Relaxed structures from a DFT study of interstitial H near the interface of HfO2/SiO2 on Si(110)

They can include metastable forms and reference structures, such as a clean host or a free molecule. Learned potentials proposed many of the starting structures, and made any amorphous part.

A periodic cell (H5Hf34O130Si122, net moment 1 μB), relaxed in r2SCAN:
291
Lattice="10.8885 0 0 0 11.549 0 -0.6497 0.8591 35.8661" pbc="T T T"
Si 2.403 5.859 0.15
Si 6.72 7.955 0.231
Si 2.547 9.856 0.245
Si 6.757 3.943 0.329
Si 8.022 5.973 0.285
Si 1.17 7.909 0.307
Si 7.908 10.023 0.289
Si 2.58 2.132 0.44
Si 1.227 0.22 0.53
Si 6.499 0.362 0.483
Si 8.108 2.031 0.47
Si 1.108 3.944 0.504
Si 3.93 5.956 2.059
Si 5.314 7.898 2.159
Si 3.893 9.79 2.212
Si 9.327 9.845 2.233
Si 3.931 2.167 2.347
Si 5.353 4.055 2.253
Si 9.335 5.968 2.275
Si 10.72 7.907 2.271
Si 5.189 0.197 2.37
Si 10.767 0.161 2.424
Si 9.437 2.088 2.379
Si 10.698 4.046 2.416
Si 2.595 5.977 4.093
Si 6.621 7.885 4.143
Si 6.644 0.178 4.218
Si 2.548 2.147 4.245
Si 7.992 2.11 4.23
Si 6.662 4.061 4.208
Si 8.009 5.986 4.207
Si 1.193 7.883 4.194
Si 2.574 9.785 4.186
Si 7.998 9.8 4.183
Si 1.25 0.175 4.28
Si 1.211 4.077 4.28
Si 5.287 0.191 6.13
Si 10.729 0.184 6.139
Si 3.939 2.127 6.137
Si 5.291 4.054 6.12
Si 3.919 5.97 6.076
Si 9.367 5.979 6.133
Si 5.286 7.883 6.081
Si 10.748 7.886 6.139
Si 3.941 9.805 6.115
Si 9.364 9.802 6.122
Si 9.374 2.121 6.155
Si 10.731 4.059 6.199
Si 6.646 4.045 8.049
Si 7.998 5.977 8.039
Si 6.617 7.881 8.017
Si 7.982 9.801 8.046
Si 1.234 11.734 8.011
Si 6.64 0.197 8.051
Si 2.582 2.123 8.058
Si 8.01 2.124 8.087
Si 1.217 4.043 8.124
Si 2.588 5.956 8.053
Si 1.237 7.896 8.054
Si 2.595 9.815 8.057
Si 10.703 11.72 9.848
Si 9.422 5.992 9.906
Si 5.258 7.876 9.945
Si 3.904 2.131 10.009
Si 9.414 2.117 9.999
Si 5.325 4.02 10
Si 3.927 5.923 10.021
Si -0.127 7.914 9.965
Si 3.925 9.82 10.025
Si 9.357 9.808 9.962
Si 5.282 11.748 9.972
Si -0.153 4.068 10.058
Si 1.132 11.722 11.728
Si 2.369 2.163 11.83
Si 6.874 4.011 11.807
Si 8.106 5.991 11.807
Si 6.708 7.865 11.78
Si 1.257 7.869 11.875
Si 8.035 9.812 11.928
Si 6.684 11.769 11.852
Si 8.138 2.047 11.979
Si 2.554 5.937 11.976
Si 2.543 9.842 11.969
Si 1.037 4.067 12.118
Si 5.377 4.09 13.52
Si 5.165 0.445 13.602
Si 3.83 2.336 13.577
Si 5.394 7.996 13.687
Si -0.109 11.674 13.684
Si 4.074 6 13.793
Si 9.305 5.992 13.814
Si -0.053 7.786 13.794
Si 9.489 9.672 13.828
Si 4.122 9.925 13.754
Si 9.261 1.879 14.117
Si 10.465 3.984 14.159
O 1.287 11.727 14.622
H 5.871 0.758 14.848
H 8.309 6.211 14.902
O 6.371 8.296 14.976
O 3.276 2.77 15.105
O 5.626 3.937 15.19
O 0.867 7.848 15.19
O 3.501 5.464 15.278
O 8.761 9.332 15.278
O 8.258 1.463 15.387
O 3.893 9.716 15.383
O 0.276 4.234 15.661
Si 4.097 4.016 15.831
Si 7.28 9.226 15.932
O 6.827 10.784 16.066
Si 1.279 11.523 16.215
O 0.43 10.165 16.468
Si 7.614 0.564 16.602
Si 0.949 8.632 16.596
O 0.556 1.232 16.854
Si 3.477 9.927 16.911
O 2.715 11.362 16.93
Si -0.127 4.482 17.199
O 2.451 8.694 17.202
O 9.407 5.371 17.346
O 4.043 3.906 17.419
O 7.217 8.527 17.373
O 6.552 1.408 17.516
O 8.782 11.588 17.597
O 0 7.969 17.694
O 10.402 3.137 18.017
O 1.059 5.222 18.021
O 4.573 9.956 18.103
Si 0.5 1.901 18.306
Si 8.657 5.74 18.709
O 7.066 5.877 18.655
O 1.927 2.323 18.965
Si 6.532 1.795 19.101
O 9.004 7.316 19.156
Hf 6.885 7.937 19.198
Si 10.509 7.973 19.246
O 7.323 3.159 19.347
Hf 3.652 3.701 19.34
O -0.066 0.887 19.464
Hf 9.162 11.093 19.451
Si 1.258 5.511 19.627
O 5.019 2.045 19.738
O 4.806 7.933 19.663
Si 4.281 9.52 19.662
O 2.848 5.579 19.842
O 10.423 9.426 19.949
O 7.292 0.604 19.954
O 0.583 6.943 20.027
O 7.75 9.581 19.973
O 9.023 4.966 20.086
O 2.777 9.821 20.11
O 0.605 4.318 20.502
O 5.034 4.786 20.486
Hf 7.002 4.551 20.726
O 5.276 10.159 20.762
Hf 1.505 1.498 21.04
O 6.708 6.741 21.023
O 2.988 2.978 21.116
Hf 4.493 6.645 21.386
O 9.099 11.29 21.482
Hf 6.969 10.83 21.63
O 3.143 12.062 21.839
Hf 10.104 4.624 21.931
Hf 4.544 2.088 21.95
O 3.108 7.968 22.011
O 0.763 11.172 21.96
O 6.388 3.052 22.069
O 9.501 7.541 22.06
Hf 2.509 10.036 22.106
Hf 10.045 9.486 22.23
O 8.082 5.064 22.489
O 5.63 12 22.646
O 3.414 5.58 22.784
Hf 7.747 7.137 22.818
O 7.84 9.349 22.807
O 1.111 2.24 22.883
O 9.44 2.944 22.859
O 0.969 8.785 22.937
O 0.483 5.619 22.961
Hf 10.218 0.966 23.085
O 5.623 7.419 23.108
Hf 1.796 6.997 23.436
O 8.172 0.874 23.685
O 3.806 2.881 23.746
Hf 7.546 2.852 23.761
O 3.769 10.004 23.77
O 9.946 10.588 23.89
O 5.987 4.645 24.454
Hf 4.022 4.82 24.503
Hf 4.866 8.482 24.612
Hf 4.88 11.676 24.558
Hf 1.893 2.33 24.733
O 8.336 6.577 24.726
O 6.221 10.139 24.739
O 6.085 1.79 24.862
O 3.333 7.117 24.854
O 0.16 1.249 24.999
Hf 8.259 10.611 25.061
O 2.083 4.319 25.235
O 3.065 0.773 25.265
O 0.688 6.837 25.361
O 7.932 3.459 25.677
O 9.381 9.099 25.805
Hf 7.129 5.398 26.022
O 5.878 7.089 26.015
Hf 9.753 7.278 26.075
O 8.838 11.965 26.346
O 3.914 5.399 26.647
O 4.461 9.229 26.611
O 5.124 11.775 26.637
Hf 6.446 2.293 26.778
Hf 1.754 5.674 26.767
O 1.584 2.095 26.903
Hf -0.17 12.118 26.963
O 4.404 2.538 27.249
O 7.389 9.953 27.206
O 8.546 6.13 27.331
Hf 3.175 0.816 27.408
Hf 4.439 7.333 27.446
O 1.661 10.853 27.355
O 6.251 4.219 27.457
O 0.126 4.74 27.558
O 2.41 7.533 27.612
H 8.237 9.99 27.664
Hf 5.572 10.264 27.937
O -0.228 7.52 27.973
Hf 1.102 9.046 28.255
O -0.511 1.817 28.394
Hf 4.388 4.196 28.413
O 10.286 10.457 28.413
O 6.82 1.363 28.47
O 2.44 4.54 28.451
Hf 1.002 3.052 28.697
O 5.286 8.538 28.931
Hf 9.749 5.711 28.975
O 4.911 6.079 29.023
O 4.216 11.412 29.039
O 2.571 1.826 29.297
O 8.236 4.651 29.728
O 8.1 11.228 29.848
Si 9.609 10.663 29.887
Si 7.309 1.087 29.98
O 0.17 4.368 30.116
O 1.763 9.005 30.052
O 4.683 3.307 30.302
O 9.468 9.195 30.463
Hf 4.075 1.167 30.602
O 8.304 2.202 30.559
Hf 5.379 7.254 30.616
O 9.735 6.732 30.676
O -0.31 11.562 30.802
O 6.002 0.898 30.903
O 7.257 7.682 30.889
Si 8.162 3.74 31.052
Si 8.817 7.933 31.213
O 4.01 8.42 31.376
Si 2.412 8.511 31.47
O 0.471 2.355 31.635
Si 0.051 3.928 31.69
Si 5.198 4.057 31.701
O 4.88 5.617 31.696
O 6.79 3.877 31.885
O 1.814 7.057 31.862
Si -0.158 0.93 32.113
O 9.383 4.059 32.096
O 3.311 11.784 32.138
O 1.105 4.691 32.642
O 1.99 9.523 32.647
O 4.406 3.111 32.784
O 8.883 8.292 32.79
O 9.312 1.096 32.873
Si 1.3 6.23 33.143
Si 2.298 11.027 33.146
O 0.891 11.815 33.129
O -0.168 6.668 33.619
Si 9.567 7.671 34.092
Si 4.345 3.056 34.417
O 2.285 6.438 34.436
Si 8.964 1.142 34.45
O 2.773 10.92 34.702
O 8.177 11.32 34.84
O 8.136 2.482 34.861
O 2.8 3.062 34.892
O 5.108 4.405 34.922
O 8.468 6.827 34.921
H 5.162 8.772 34.91
O 5.029 1.685 34.963
O 10.24 8.844 34.988
O -0.52 1.252 35.203
H -0.483 4.628 35.228

A periodic cell (H5Hf34O130Si122, net moment 1 μB), relaxed in r2SCAN:
291
Lattice="10.8885 0 0 0 11.549 0 -0.6497 0.8591 35.8661" pbc="T T T"
Si 2.397 5.869 0.159
Si 6.715 7.966 0.241
Si 2.545 9.87 0.246
Si 6.75 3.956 0.342
Si 8.016 5.984 0.297
Si 1.168 7.921 0.314
Si 7.901 10.035 0.301
Si 1.222 0.23 0.542
Si 6.491 0.375 0.492
Si 8.099 2.045 0.488
Si 2.574 2.142 0.456
Si 1.103 3.953 0.515
Si 3.926 5.964 2.069
Si 5.31 7.905 2.169
Si 3.889 9.798 2.216
Si 9.325 9.852 2.243
Si 5.348 4.063 2.266
Si 9.334 5.976 2.284
Si 10.72 7.915 2.281
Si 5.185 0.204 2.38
Si 10.764 0.167 2.437
Si 9.434 2.095 2.392
Si 3.927 2.174 2.361
Si 10.695 4.053 2.428
Si 2.594 5.981 4.104
Si 6.643 0.182 4.227
Si 7.99 2.114 4.242
Si 6.662 4.065 4.219
Si 8.009 5.99 4.216
Si 1.192 7.887 4.203
Si 6.621 7.889 4.151
Si 2.573 9.789 4.192
Si 7.998 9.804 4.194
Si 1.249 0.179 4.291
Si 2.547 2.15 4.259
Si 1.21 4.081 4.29
Si 5.289 0.192 6.141
Si 3.941 2.127 6.149
Si 5.293 4.054 6.132
Si 3.921 5.971 6.086
Si 9.368 5.979 6.141
Si 5.288 7.884 6.09
Si 10.749 7.886 6.147
Si 3.943 9.806 6.12
Si 9.366 9.803 6.132
Si 10.73 0.184 6.152
Si 9.376 2.122 6.164
Si 10.733 4.059 6.21
Si 8.002 5.973 8.047
Si 6.623 7.878 8.023
Si 1.237 11.732 8.024
Si 6.644 0.194 8.062
Si 2.587 2.119 8.072
Si 8.014 2.121 8.096
Si 1.223 4.039 8.133
Si 6.649 4.041 8.06
Si 2.592 5.954 8.064
Si 1.24 7.893 8.061
Si 2.598 9.812 8.062
Si 7.987 9.799 8.058
Si 9.428 5.981 9.912
Si 5.267 7.87 9.95
Si -0.178 11.717 9.864
Si 3.91 2.125 10.024
Si 9.419 2.112 10.006
Si 5.329 4.013 10.012
Si 3.935 5.917 10.03
Si -0.125 7.905 9.971
Si 3.932 9.813 10.025
Si 9.364 9.804 9.974
Si 5.29 11.742 9.986
Si -0.144 4.059 10.068
Si 1.146 11.716 11.742
Si 6.871 4.003 11.824
Si 8.111 5.975 11.812
Si 6.724 7.856 11.779
Si 2.388 2.154 11.855
Si 1.264 7.851 11.875
Si 8.049 9.806 11.943
Si 6.691 11.76 11.869
Si 8.139 2.044 11.983
Si 2.568 5.925 11.988
Si 2.542 9.828 11.958
Si 1.05 4.057 12.127
Si 5.169 0.424 13.622
Si 3.843 2.325 13.614
Si 5.385 4.079 13.552
Si 5.403 7.983 13.675
Si 4.122 9.903 13.727
Si -0.091 11.677 13.699
Si 4.082 5.988 13.813
Si 9.309 5.976 13.818
Si -0.047 7.762 13.789
Si 9.515 9.663 13.838
Si 9.279 1.874 14.104
Si 10.483 3.976 14.165
O 1.28 11.793 14.666
H 5.87 0.675 14.883
H 8.318 6.197 14.91
O 6.382 8.309 14.954
O 3.288 2.766 15.14
O 5.634 3.935 15.223
O 0.862 7.787 15.192
O 3.51 5.46 15.303
O 8.79 9.297 15.284
O 3.867 9.67 15.349
O 8.297 1.434 15.379
O 0.305 4.213 15.666
Si 4.105 4.015 15.87
Si 7.306 9.194 15.933
O 6.883 10.757 16.102
Si 1.292 11.5 16.245
O 0.456 10.125 16.423
Si 7.678 0.543 16.608
Si 0.954 8.591 16.584
Si 3.481 9.872 16.882
O 2.739 11.315 16.931
O 0.562 1.145 16.989
Si -0.071 4.477 17.209
O 2.456 8.641 17.186
O 7.225 8.45 17.348
O 9.455 5.352 17.362
O 6.623 1.409 17.496
O 4.044 3.904 17.457
O 8.855 11.585 17.608
O -0.003 7.97 17.7
O 10.467 3.14 18.044
O 1.119 5.22 18.021
O 4.585 9.869 18.064
Si 0.527 1.897 18.395
O 7.096 5.837 18.642
Si 8.686 5.713 18.717
O 1.984 2.277 19.02
Si 6.563 1.755 19.089
O 9.026 7.285 19.17
Hf 6.885 7.882 19.177
Si 10.528 7.95 19.256
O 7.384 3.098 19.389
Hf 3.75 3.608 19.393
Hf 9.183 11.088 19.471
O -0.063 0.967 19.619
Si 1.315 5.493 19.631
O 4.782 7.823 19.604
Si 4.255 9.406 19.606
O 5.052 1.996 19.667
O 7.313 0.533 19.913
O 2.894 5.535 19.894
O 7.805 9.537 19.885
O 0.624 6.926 20.019
O 10.447 9.399 19.98
O 9.038 4.947 20.102
O 2.761 9.748 20.063
O 0.631 4.311 20.499
O 5.079 4.756 20.488
Hf 7.029 4.491 20.747
O 5.281 10.006 20.698
Hf 1.686 1.445 21.047
O 6.723 6.695 21.018
O 3.081 2.896 21.192
Hf 4.47 6.588 21.362
Hf 6.948 10.704 21.54
O 9.078 11.26 21.518
O 3.216 11.951 21.723
Hf 10.124 4.616 21.915
O 3.088 7.944 21.978
O 0.756 11.2 21.969
O 6.391 3.035 22.107
O 9.522 7.453 22.065
Hf 2.5 9.97 22.07
Hf 4.59 2.025 22.239
Hf 10.009 9.416 22.214
O 8.1 4.994 22.539
O 5.787 11.892 22.593
O 9.456 2.834 22.672
O 7.84 9.248 22.729
O 1.047 2.154 22.809
O 3.378 5.596 22.79
Hf 7.733 7.098 22.809
O 0.95 8.771 22.908
O 0.497 5.559 23.001
O 5.611 7.408 23.091
Hf 10.206 0.879 23.176
Hf 1.783 6.983 23.433
Hf 7.6 2.862 23.748
O 3.761 9.993 23.728
O 3.669 3.031 23.831
O 8.269 0.919 23.877
O 9.907 10.513 23.898
O 5.935 4.723 24.472
Hf 4.835 11.677 24.499
Hf 3.976 4.912 24.558
Hf 4.896 8.496 24.592
O 6.022 1.859 24.739
Hf 1.857 2.389 24.739
O 8.319 6.614 24.737
O 6.257 10.109 24.721
O 3.322 7.146 24.838
O 0.121 1.243 25.006
Hf 8.246 10.609 25.139
O 3.019 0.822 25.26
O 2.006 4.374 25.294
O 0.665 6.871 25.361
O 7.898 3.491 25.658
O 9.409 9.133 25.897
Hf 7.101 5.43 26.021
O 5.854 7.13 26.023
Hf 9.735 7.297 26.088
O 8.84 11.946 26.431
O 4.43 9.279 26.59
O 5.135 11.857 26.601
Hf 6.345 2.331 26.707
O 3.855 5.461 26.683
Hf 1.694 5.724 26.814
O 1.534 2.129 26.891
Hf -0.178 12.125 27.012
O 4.33 2.605 27.212
O 7.36 9.959 27.211
O 8.518 6.163 27.346
Hf 3.15 0.862 27.378
O 6.193 4.255 27.428
Hf 4.414 7.38 27.449
O 1.645 10.884 27.362
O 0.079 4.738 27.576
O 2.398 7.595 27.616
H 8.184 10.014 27.708
Hf 5.527 10.299 27.904
O -0.202 7.492 27.978
Hf 1.081 9.073 28.263
O 6.808 1.508 28.43
Hf 4.351 4.238 28.424
O 10.288 10.464 28.443
O -0.511 1.808 28.454
O 2.402 4.59 28.491
Hf 0.971 3.087 28.708
O 5.262 8.586 28.932
Hf 9.713 5.735 28.991
O 4.888 6.119 29.023
O 4.192 11.453 29.002
O 2.557 1.867 29.281
O 8.19 4.699 29.755
O 8.084 11.311 29.761
Si 7.289 1.164 29.927
Si 9.568 10.699 29.891
O 0.13 4.396 30.129
O 1.719 9.029 30.067
O 4.655 3.338 30.308
O 9.345 9.243 30.465
Hf 4.051 1.194 30.582
O 8.279 2.247 30.573
Hf 5.338 7.284 30.622
O 9.708 6.782 30.676
O 5.981 0.933 30.842
O -0.349 11.567 30.831
O 7.21 7.678 30.939
Si 8.128 3.781 31.074
Si 8.771 7.959 31.233
O 3.974 8.457 31.379
Si 2.378 8.538 31.481
O 0.438 2.379 31.631
Si 0.02 3.952 31.701
Si 5.165 4.087 31.711
O 4.834 5.644 31.697
O 6.755 3.913 31.908
O 1.792 7.08 31.873
Si -0.181 0.954 32.125
O 9.355 4.095 32.115
O 3.296 11.801 32.122
O 1.086 4.707 32.646
O 1.957 9.552 32.657
O 4.382 3.135 32.795
O 8.874 8.318 32.807
O 9.294 1.124 32.89
Si 2.285 11.057 33.145
O 0.884 11.856 33.133
Si 1.285 6.245 33.152
O -0.182 6.682 33.63
Si 9.556 7.688 34.105
Si 4.336 3.072 34.428
O 2.273 6.447 34.442
Si 8.954 1.159 34.468
O 2.766 10.947 34.699
O 8.128 2.499 34.879
O 2.793 3.074 34.908
O 5.101 4.42 34.934
O 8.457 6.84 34.93
H 5.158 8.781 34.92
O 8.169 11.335 34.852
O 5.025 1.701 34.97
O 10.232 8.857 35.002
O -0.529 1.264 35.219
H -0.488 4.637 35.239

A periodic cell (H5Hf34O130Si122, charge +1), relaxed in HSE06:
291
Lattice="10.8885 0 0 0 11.549 0 -0.6497 0.8591 35.8661" pbc="T T T"
Si 2.396 5.864 0.193
Si 8.016 5.986 0.327
Si 1.165 7.912 0.337
Si 6.718 7.967 0.271
Si 2.546 9.858 0.272
Si 7.906 10.036 0.327
Si 6.759 3.953 0.369
Si 6.502 0.376 0.52
Si 8.11 2.043 0.516
Si 2.583 2.139 0.48
Si 1.11 3.947 0.55
Si 1.233 0.225 0.567
Si 3.93 5.964 2.092
Si 5.311 7.905 2.192
Si 3.894 9.796 2.236
Si 5.348 4.062 2.283
Si 9.336 5.978 2.305
Si 10.714 7.919 2.297
Si 9.326 9.857 2.264
Si 5.185 0.205 2.4
Si 9.439 2.097 2.421
Si 3.93 2.174 2.385
Si 10.767 0.169 2.456
Si 10.694 4.056 2.455
Si 2.592 5.987 4.118
Si 6.642 0.185 4.242
Si 6.661 4.07 4.232
Si 8.005 5.994 4.23
Si 1.191 7.892 4.214
Si 6.62 7.893 4.17
Si 2.571 9.793 4.206
Si 7.995 9.809 4.208
Si 1.249 0.183 4.309
Si 7.986 2.119 4.26
Si 2.542 2.155 4.275
Si 1.21 4.088 4.311
Si 5.282 0.2 6.147
Si 5.286 4.062 6.137
Si 3.918 5.979 6.095
Si 9.364 5.988 6.149
Si 5.282 7.892 6.104
Si 3.94 9.813 6.131
Si 9.362 9.81 6.14
Si 10.723 0.192 6.162
Si 3.937 2.136 6.159
Si 9.371 2.13 6.178
Si 10.726 4.068 6.222
Si 10.743 7.894 6.153
Si 1.232 0.195 8.028
Si 7.992 5.985 8.049
Si 6.615 7.89 8.034
Si 6.638 0.205 8.061
Si 2.577 2.132 8.075
Si 8.004 2.132 8.104
Si 1.216 4.051 8.139
Si 6.642 4.053 8.06
Si 2.583 5.965 8.066
Si 1.235 7.904 8.061
Si 2.588 9.823 8.065
Si 7.979 9.81 8.059
Si 9.421 6 9.907
Si 10.703 11.731 9.865
Si 3.899 2.139 10.021
Si 9.412 2.125 10.009
Si 5.312 4.029 10.001
Si 3.921 5.933 10.029
Si -0.132 7.92 9.966
Si 5.252 7.887 9.957
Si 3.917 9.828 10.027
Si 9.36 9.818 9.966
Si 5.273 11.755 9.971
Si -0.157 4.075 10.067
Si 1.131 11.736 11.748
Si 6.863 4.023 11.796
Si 8.093 5.999 11.796
Si 6.708 7.879 11.786
Si 6.679 11.771 11.84
Si 2.376 2.172 11.85
Si 1.251 7.872 11.873
Si 8.038 9.824 11.925
Si 8.115 2.058 11.973
Si 2.55 5.943 11.982
Si 2.527 9.848 11.96
Si 1.037 4.073 12.12
Si 5.383 4.105 13.52
Si 5.167 0.44 13.591
Si 3.848 2.347 13.593
Si 5.387 8.008 13.685
Si 4.107 9.93 13.729
Si -0.128 11.705 13.691
Si 4.076 6.007 13.791
Si 9.288 5.993 13.796
Si -0.073 7.782 13.776
Si 9.489 9.685 13.823
Si 9.234 1.897 14.1
Si 10.453 3.992 14.135
O 1.232 11.838 14.672
H 5.892 0.693 14.838
H 8.305 6.205 14.896
O 6.334 8.328 14.996
O 3.309 2.781 15.129
O 5.648 3.965 15.192
O 0.833 7.798 15.186
O 3.517 5.478 15.287
O 8.741 9.341 15.264
O 8.267 1.475 15.404
O 3.845 9.736 15.359
O 0.256 4.23 15.652
Si 4.124 4.038 15.827
Si 7.273 9.238 15.929
O 6.845 10.796 16.117
Si 1.246 11.52 16.238
O 0.424 10.138 16.402
Si 7.626 0.587 16.614
Si 0.933 8.612 16.562
Si 3.443 9.915 16.884
O 2.681 11.346 16.948
O 0.493 1.136 17.007
Si -0.121 4.5 17.181
O 2.429 8.674 17.179
O 4.068 3.931 17.424
O 9.413 5.384 17.356
O 7.213 8.528 17.373
O 6.559 1.426 17.53
O 8.784 11.635 17.645
O -0.021 8.006 17.693
O 10.427 3.169 18.03
O 1.064 5.245 18.005
O 4.53 9.927 18.089
Si 0.481 1.928 18.381
Si 8.663 5.755 18.71
O 7.07 5.885 18.669
O 1.943 2.306 18.994
Si 6.54 1.804 19.106
O 8.998 7.33 19.163
Hf 6.877 7.941 19.178
Si 10.502 7.997 19.237
Hf 3.665 3.723 19.321
O 7.332 3.161 19.368
Hf 9.145 11.13 19.482
O -0.102 1.02 19.633
Si 1.253 5.536 19.605
Si 4.245 9.496 19.64
O 5.03 2.061 19.749
O 4.79 7.919 19.665
O 2.84 5.578 19.84
O 7.283 0.61 19.972
O 0.586 6.97 20.01
O 10.402 9.44 19.968
O 7.75 9.6 19.963
O 9.014 4.986 20.092
O 2.754 9.806 20.126
O 0.592 4.355 20.484
O 5.026 4.785 20.497
Hf 7.003 4.566 20.721
O 5.254 10.139 20.726
Hf 1.632 1.472 21.031
O 6.691 6.737 21.032
O 3.015 2.952 21.115
Hf 4.48 6.644 21.388
O 9.063 11.296 21.53
Hf 6.929 10.782 21.596
O 3.183 12.037 21.789
Hf 10.093 4.62 21.913
Hf 4.6 2.098 21.95
O 3.096 7.973 22.03
O 0.741 11.227 21.967
O 6.391 3.068 22.079
O 9.49 7.519 22.084
Hf 2.487 10.003 22.119
Hf 10.001 9.455 22.221
O 8.084 5.047 22.498
O 5.649 11.997 22.643
O 9.405 2.867 22.727
O 0.995 2.194 22.774
O 3.387 5.585 22.783
Hf 7.722 7.125 22.828
O 7.809 9.316 22.777
O 0.945 8.787 22.915
O 0.469 5.586 22.969
O 5.604 7.411 23.113
Hf 10.163 0.904 23.178
Hf 1.767 6.981 23.434
O 3.756 2.882 23.712
O 8.207 0.898 23.824
Hf 7.546 2.863 23.771
O 3.76 10.016 23.761
O 9.913 10.544 23.903
O 5.959 4.646 24.463
Hf 3.997 4.83 24.507
Hf 4.841 8.473 24.617
Hf 4.88 11.676 24.567
Hf 1.873 2.328 24.702
O 8.311 6.573 24.732
O 6.206 10.131 24.744
O 6.055 1.812 24.837
O 3.311 7.104 24.839
O 0.144 1.238 24.983
Hf 8.241 10.575 25.132
O 3.052 0.793 25.239
O 2.07 4.298 25.229
O 0.678 6.818 25.348
O 7.911 3.474 25.671
O 9.356 9.063 25.822
Hf 7.103 5.412 26.029
O 5.848 7.097 26.011
Hf 9.747 7.25 26.085
O 8.888 11.906 26.389
O 3.89 5.399 26.646
O 4.431 9.221 26.607
O 5.108 11.786 26.631
Hf 6.4 2.321 26.77
Hf 1.742 5.673 26.777
O 1.564 2.096 26.868
Hf -0.144 12.1 27.005
O 4.381 2.556 27.244
O 7.353 9.98 27.205
O 8.537 6.117 27.329
Hf 3.162 0.836 27.403
O 1.659 10.854 27.354
O 6.219 4.235 27.455
Hf 4.418 7.324 27.459
O 0.117 4.735 27.563
O 2.397 7.524 27.609
H 8.156 10.091 27.721
Hf 5.519 10.251 27.942
O -0.221 7.503 27.96
Hf 1.088 9.04 28.276
O -0.489 1.801 28.416
Hf 4.372 4.198 28.445
O 6.83 1.432 28.452
O 2.43 4.547 28.451
O 10.317 10.454 28.463
Hf 0.988 3.07 28.702
O 5.269 8.53 28.929
Hf 9.729 5.705 28.997
O 4.884 6.08 29.031
O 4.186 11.414 29.019
O 2.573 1.84 29.268
O 8.228 4.636 29.731
O 8.099 11.254 29.782
Si 9.597 10.675 29.917
Si 7.303 1.103 29.957
O 0.16 4.375 30.122
O 1.746 8.974 30.062
O 4.655 3.304 30.331
O 9.408 9.22 30.497
Hf 4.06 1.165 30.606
O 8.283 2.2 30.581
Hf 5.354 7.251 30.642
O 9.686 6.76 30.656
O 5.984 0.876 30.85
O -0.346 11.576 30.843
O 7.22 7.698 30.925
Si 8.149 3.739 31.064
Si 8.78 7.947 31.244
O 3.985 8.418 31.378
Si 2.391 8.511 31.496
O 0.451 2.366 31.636
Si 0.04 3.937 31.703
Si 5.182 4.056 31.733
O 4.863 5.613 31.699
O 6.775 3.887 31.882
O 1.792 7.07 31.908
Si -0.173 0.949 32.149
O 9.371 4.074 32.093
O 3.309 11.795 32.144
O 1.093 4.701 32.646
O 1.98 9.553 32.64
O 4.408 3.122 32.824
O 8.875 8.279 32.816
O 9.31 1.122 32.918
O 0.901 11.844 33.133
Si 1.28 6.231 33.184
Si 2.296 11.044 33.164
O -0.195 6.649 33.641
Si 9.556 7.665 34.126
Si 8.968 1.15 34.501
Si 4.353 3.07 34.464
O 2.26 6.44 34.471
O 2.757 10.919 34.715
O 8.156 2.493 34.917
O 2.812 3.079 34.938
H 5.17 8.785 34.944
O 8.17 11.334 34.875
O 5.037 1.7 34.998
O 5.123 4.416 34.952
O 8.448 6.842 34.952
O 10.25 8.832 35.003
O -0.508 1.233 35.234
H -0.475 4.637 35.27
